Relaxed structures from a DFT study of ZrN (Fm-3m); in shear on (111) along [11-2]

They can include metastable forms, forms that only their symmetry keeps from distorting, and reference structures, such as a clean host or a free molecule. Many lattices were held, and may come from another functional.

The crystal (ZrN), relaxed in r2SCAN with its shear strain held at 1.4% and its other strains free:
{"group": "C2/m", "cell": {"a": 5.594, "b": 3.237, "c": 3.267, "beta": 125.38}, "sites": [["N", "2d", 0, 0.5, 0.5], ["Zr", "2a", 0, 0, 0]]}

The crystal (ZrN), relaxed in r2SCAN with its shear strain held at 3.5% and its other strains free:
{"group": "C2/m", "cell": {"a": 5.565, "b": 3.228, "c": 3.304, "beta": 125.6}, "sites": [["N", "2d", 0, 0.5, 0.5], ["Zr", "2a", 0, 0, 0]]}

The crystal (ZrN), relaxed in r2SCAN with its shear strain held at 7% and its other strains free:
{"group": "C2/m", "cell": {"a": 5.531, "b": 3.212, "c": 3.373, "beta": 126.11}, "sites": [["N", "2d", 0, 0.5, 0.5], ["Zr", "2a", 0, 0, 0]]}

The crystal (ZrN), relaxed in r2SCAN with its shear strain held at 10.5% and its other strains free:
{"group": "C2/m", "cell": {"a": 5.514, "b": 3.193, "c": 3.448, "beta": 126.77}, "sites": [["N", "2d", 0, 0.5, 0.5], ["Zr", "2a", 0, 0, 0]]}

The crystal (ZrN), relaxed in r2SCAN with its shear strain held at 14% and its other strains free:
{"group": "C2/m", "cell": {"a": 5.519, "b": 3.176, "c": 3.529, "beta": 127.67}, "sites": [["N", "2d", 0, 0.5, 0.5], ["Zr", "2a", 0, 0, 0]]}

The crystal (ZrN), relaxed in r2SCAN with its shear strain held at 17.5% and its other strains free:
{"group": "C2/m", "cell": {"a": 5.538, "b": 3.158, "c": 3.616, "beta": 128.63}, "sites": [["N", "2d", 0, 0.5, 0.5], ["Zr", "2a", 0, 0, 0]]}

The crystal (ZrN), relaxed in r2SCAN with its shear strain held at 21% and its other strains free:
{"group": "C2/m", "cell": {"a": 5.571, "b": 3.142, "c": 3.706, "beta": 129.68}, "sites": [["N", "2d", 0, 0.5, 0.5], ["Zr", "2a", 0, 0, 0]]}

The crystal (ZrN), relaxed in r2SCAN with its shear strain held at 24.5% and its other strains free:
{"group": "C2/m", "cell": {"a": 5.618, "b": 3.125, "c": 3.801, "beta": 130.76}, "sites": [["N", "2d", 0, 0.5, 0.5], ["Zr", "2a", 0, 0, 0]]}

The crystal (ZrN), relaxed in r2SCAN with its shear strain held at 28% and its other strains free:
{"group": "C2/m", "cell": {"a": 5.671, "b": 3.115, "c": 3.897, "beta": 131.86}, "sites": [["N", "2d", 0, 0.5, 0.5], ["Zr", "2a", 0, 0, 0]]}

The crystal (ZrN), relaxed in r2SCAN with its shear strain held at 31.5% and its other strains free:
{"group": "C2/m", "cell": {"a": 5.741, "b": 3.098, "c": 3.998, "beta": 132.98}, "sites": [["N", "2d", 0, 0.5, 0.5], ["Zr", "2a", 0, 0, 0]]}

The crystal (ZrN), relaxed in r2SCAN with its shear strain held at 35% and its other strains free:
{"group": "C2/m", "cell": {"a": 5.83, "b": 3.083, "c": 4.102, "beta": 134.23}, "sites": [["N", "2d", 0, 0.5, 0.5], ["Zr", "2a", 0, 0, 0]]}

The crystal (ZrN), relaxed in r2SCAN with its shear strain held at 38.5% and its other strains free:
{"group": "C2/m", "cell": {"a": 5.904, "b": 3.077, "c": 4.158, "beta": 134.55}, "sites": [["N", "2c", 0, 0, 0.5], ["Zr", "2a", 0, 0, 0]]}

The crystal (ZrN), relaxed in r2SCAN with its shear strain held at 42% and its other strains free:
{"group": "C2/m", "cell": {"a": 5.922, "b": 3.078, "c": 4.137, "beta": 133.27}, "sites": [["N", "2c", 0, 0, 0.5], ["Zr", "2a", 0, 0, 0]]}

The crystal (ZrN), relaxed in r2SCAN with its shear strain held at 49% and its other strains free:
{"group": "C2/m", "cell": {"a": 5.926, "b": 3.103, "c": 4.102, "beta": 130.31}, "sites": [["N", "2c", 0, 0, 0.5], ["Zr", "2a", 0, 0, 0]]}

The crystal (ZrN), relaxed in r2SCAN with its shear strain held at 52.5% and its other strains free:
{"group": "C2/m", "cell": {"a": 5.911, "b": 3.128, "c": 4.087, "beta": 128.61}, "sites": [["N", "2c", 0, 0, 0.5], ["Zr", "2a", 0, 0, 0]]}

The crystal (ZrN), relaxed in r2SCAN with its shear strain held at 45.5% and its other strains free:
{"group": "C2/m", "cell": {"a": 5.927, "b": 3.087, "c": 4.118, "beta": 131.84}, "sites": [["N", "2c", 0, 0, 0.5], ["Zr", "2a", 0, 0, 0]]}

The crystal (ZrN), relaxed in PBEsol with its shear strain held at 1.4% and its other strains free:
{"group": "C2/m", "cell": {"a": 5.555, "b": 3.213, "c": 3.244, "beta": 125.36}, "sites": [["N", "2d", 0, 0.5, 0.5], ["Zr", "2a", 0, 0, 0]]}

The crystal (ZrN), relaxed in PBEsol with its shear strain held at 3.5% and its other strains free:
{"group": "C2/m", "cell": {"a": 5.527, "b": 3.202, "c": 3.282, "beta": 125.57}, "sites": [["N", "2d", 0, 0.5, 0.5], ["Zr", "2a", 0, 0, 0]]}

The crystal (ZrN), relaxed in PBEsol with its shear strain held at 7% and its other strains free:
{"group": "C2/m", "cell": {"a": 5.494, "b": 3.182, "c": 3.351, "beta": 126.05}, "sites": [["N", "2d", 0, 0.5, 0.5], ["Zr", "2a", 0, 0, 0]]}

The crystal (ZrN), relaxed in PBEsol with its shear strain held at 10.5% and its other strains free:
{"group": "C2/m", "cell": {"a": 5.481, "b": 3.16, "c": 3.427, "beta": 126.74}, "sites": [["N", "2d", 0, 0.5, 0.5], ["Zr", "2a", 0, 0, 0]]}

The crystal (ZrN), relaxed in PBEsol with its shear strain held at 14% and its other strains free:
{"group": "C2/m", "cell": {"a": 5.483, "b": 3.141, "c": 3.508, "beta": 127.59}, "sites": [["N", "2d", 0, 0.5, 0.5], ["Zr", "2a", 0, 0, 0]]}

The crystal (ZrN), relaxed in PBEsol with its shear strain held at 17.5% and its other strains free:
{"group": "C2/m", "cell": {"a": 5.502, "b": 3.122, "c": 3.594, "beta": 128.56}, "sites": [["N", "2d", 0, 0.5, 0.5], ["Zr", "2a", 0, 0, 0]]}

The crystal (ZrN), relaxed in PBEsol with its shear strain held at 21% and its other strains free:
{"group": "C2/m", "cell": {"a": 5.535, "b": 3.106, "c": 3.684, "beta": 129.6}, "sites": [["N", "2d", 0, 0.5, 0.5], ["Zr", "2a", 0, 0, 0]]}

The crystal (ZrN), relaxed in PBEsol with its shear strain held at 24.5% and its other strains free:
{"group": "C2/m", "cell": {"a": 5.578, "b": 3.09, "c": 3.777, "beta": 130.67}, "sites": [["N", "2d", 0, 0.5, 0.5], ["Zr", "2a", 0, 0, 0]]}

The crystal (ZrN), relaxed in PBEsol with its shear strain held at 28% and its other strains free:
{"group": "C2/m", "cell": {"a": 5.635, "b": 3.077, "c": 3.873, "beta": 131.8}, "sites": [["N", "2d", 0, 0.5, 0.5], ["Zr", "2a", 0, 0, 0]]}

The crystal (ZrN), relaxed in PBEsol with its shear strain held at 31.5% and its other strains free:
{"group": "C2/m", "cell": {"a": 5.699, "b": 3.065, "c": 3.972, "beta": 132.89}, "sites": [["N", "2d", 0, 0.5, 0.5], ["Zr", "2a", 0, 0, 0]]}

The crystal (ZrN), relaxed in PBEsol with its shear strain held at 35% and its other strains free:
{"group": "C2/m", "cell": {"a": 5.79, "b": 3.048, "c": 4.076, "beta": 134.18}, "sites": [["N", "2d", 0, 0.5, 0.5], ["Zr", "2a", 0, 0, 0]]}

The crystal (ZrN), relaxed in PBEsol with its shear strain held at 38.5% and its other strains free:
{"group": "C2/m", "cell": {"a": 5.864, "b": 3.04, "c": 4.132, "beta": 134.52}, "sites": [["N", "2c", 0, 0, 0.5], ["Zr", "2a", 0, 0, 0]]}

The crystal (ZrN), relaxed in PBEsol with its shear strain held at 42% and its other strains free:
{"group": "C2/m", "cell": {"a": 5.881, "b": 3.039, "c": 4.114, "beta": 133.2}, "sites": [["N", "2c", 0, 0, 0.5], ["Zr", "2a", 0, 0, 0]]}

The crystal (ZrN), relaxed in PBEsol with its shear strain held at 49% and its other strains free:
{"group": "C2/m", "cell": {"a": 5.865, "b": 3.065, "c": 4.078, "beta": 130.0}, "sites": [["N", "2c", 0, 0, 0.5], ["Zr", "2a", 0, 0, 0]]}

The crystal (ZrN), relaxed in PBEsol with its shear strain held at 45.5% and its other strains free:
{"group": "C2/m", "cell": {"a": 5.877, "b": 3.049, "c": 4.094, "beta": 131.68}, "sites": [["N", "2c", 0, 0, 0.5], ["Zr", "2a", 0, 0, 0]]}

The crystal (ZrN), relaxed in RPBE with its shear strain held at 1.4% and its other strains free:
{"group": "C2/m", "cell": {"a": 5.635, "b": 3.261, "c": 3.29, "beta": 125.39}, "sites": [["N", "2d", 0, 0.5, 0.5], ["Zr", "2a", 0, 0, 0]]}

The crystal (ZrN), relaxed in RPBE with its shear strain held at 3.5% and its other strains free:
{"group": "C2/m", "cell": {"a": 5.606, "b": 3.252, "c": 3.328, "beta": 125.62}, "sites": [["N", "2d", 0, 0.5, 0.5], ["Zr", "2a", 0, 0, 0]]}

The crystal (ZrN), relaxed in RPBE with its shear strain held at 7% and its other strains free:
{"group": "C2/m", "cell": {"a": 5.571, "b": 3.236, "c": 3.397, "beta": 126.12}, "sites": [["N", "2d", 0, 0.5, 0.5], ["Zr", "2a", 0, 0, 0]]}

The crystal (ZrN), relaxed in RPBE with its shear strain held at 10.5% and its other strains free:
{"group": "C2/m", "cell": {"a": 5.555, "b": 3.218, "c": 3.473, "beta": 126.79}, "sites": [["N", "2d", 0, 0.5, 0.5], ["Zr", "2a", 0, 0, 0]]}

The crystal (ZrN), relaxed in RPBE with its shear strain held at 14% and its other strains free:
{"group": "C2/m", "cell": {"a": 5.56, "b": 3.201, "c": 3.555, "beta": 127.69}, "sites": [["N", "2d", 0, 0.5, 0.5], ["Zr", "2a", 0, 0, 0]]}

The crystal (ZrN), relaxed in RPBE with its shear strain held at 17.5% and its other strains free:
{"group": "C2/m", "cell": {"a": 5.582, "b": 3.187, "c": 3.642, "beta": 128.7}, "sites": [["N", "2d", 0, 0.5, 0.5], ["Zr", "2a", 0, 0, 0]]}

The crystal (ZrN), relaxed in RPBE with its shear strain held at 21% and its other strains free:
{"group": "C2/m", "cell": {"a": 5.614, "b": 3.171, "c": 3.734, "beta": 129.71}, "sites": [["N", "2d", 0, 0.5, 0.5], ["Zr", "2a", 0, 0, 0]]}

The crystal (ZrN), relaxed in RPBE with its shear strain held at 24.5% and its other strains free:
{"group": "C2/m", "cell": {"a": 5.657, "b": 3.158, "c": 3.828, "beta": 130.77}, "sites": [["N", "2d", 0, 0.5, 0.5], ["Zr", "2a", 0, 0, 0]]}

The crystal (ZrN), relaxed in RPBE with its shear strain held at 28% and its other strains free:
{"group": "C2/m", "cell": {"a": 5.712, "b": 3.151, "c": 3.924, "beta": 131.87}, "sites": [["N", "2d", 0, 0.5, 0.5], ["Zr", "2a", 0, 0, 0]]}

The crystal (ZrN), relaxed in RPBE with its shear strain held at 31.5% and its other strains free:
{"group": "C2/m", "cell": {"a": 5.78, "b": 3.139, "c": 4.025, "beta": 132.99}, "sites": [["N", "2d", 0, 0.5, 0.5], ["Zr", "2a", 0, 0, 0]]}

The crystal (ZrN), relaxed in RPBE with its shear strain held at 35% and its other strains free:
{"group": "C2/m", "cell": {"a": 5.861, "b": 3.127, "c": 4.129, "beta": 134.14}, "sites": [["N", "2d", 0, 0.5, 0.5], ["Zr", "2a", 0, 0, 0]]}

The crystal (ZrN), relaxed in RPBE with its shear strain held at 38.5% and its other strains free:
{"group": "C2/m", "cell": {"a": 5.94, "b": 3.124, "c": 4.184, "beta": 134.51}, "sites": [["N", "2c", 0, 0, 0.5], ["Zr", "2a", 0, 0, 0]]}

The crystal (ZrN), relaxed in RPBE with its shear strain held at 45.5% and its other strains free:
{"group": "C2/m", "cell": {"a": 5.963, "b": 3.137, "c": 4.148, "beta": 131.75}, "sites": [["N", "2c", 0, 0, 0.5], ["Zr", "2a", 0, 0, 0]]}

The crystal (ZrN), relaxed in RPBE with its shear strain held at 49% and its other strains free:
{"group": "C2/m", "cell": {"a": 5.959, "b": 3.154, "c": 4.132, "beta": 130.18}, "sites": [["N", "2c", 0, 0, 0.5], ["Zr", "2a", 0, 0, 0]]}

The crystal (ZrN), relaxed in RPBE with its shear strain held at 42% and its other strains free:
{"group": "C2/m", "cell": {"a": 5.954, "b": 3.127, "c": 4.165, "beta": 133.16}, "sites": [["N", "2c", 0, 0, 0.5], ["Zr", "2a", 0, 0, 0]]}
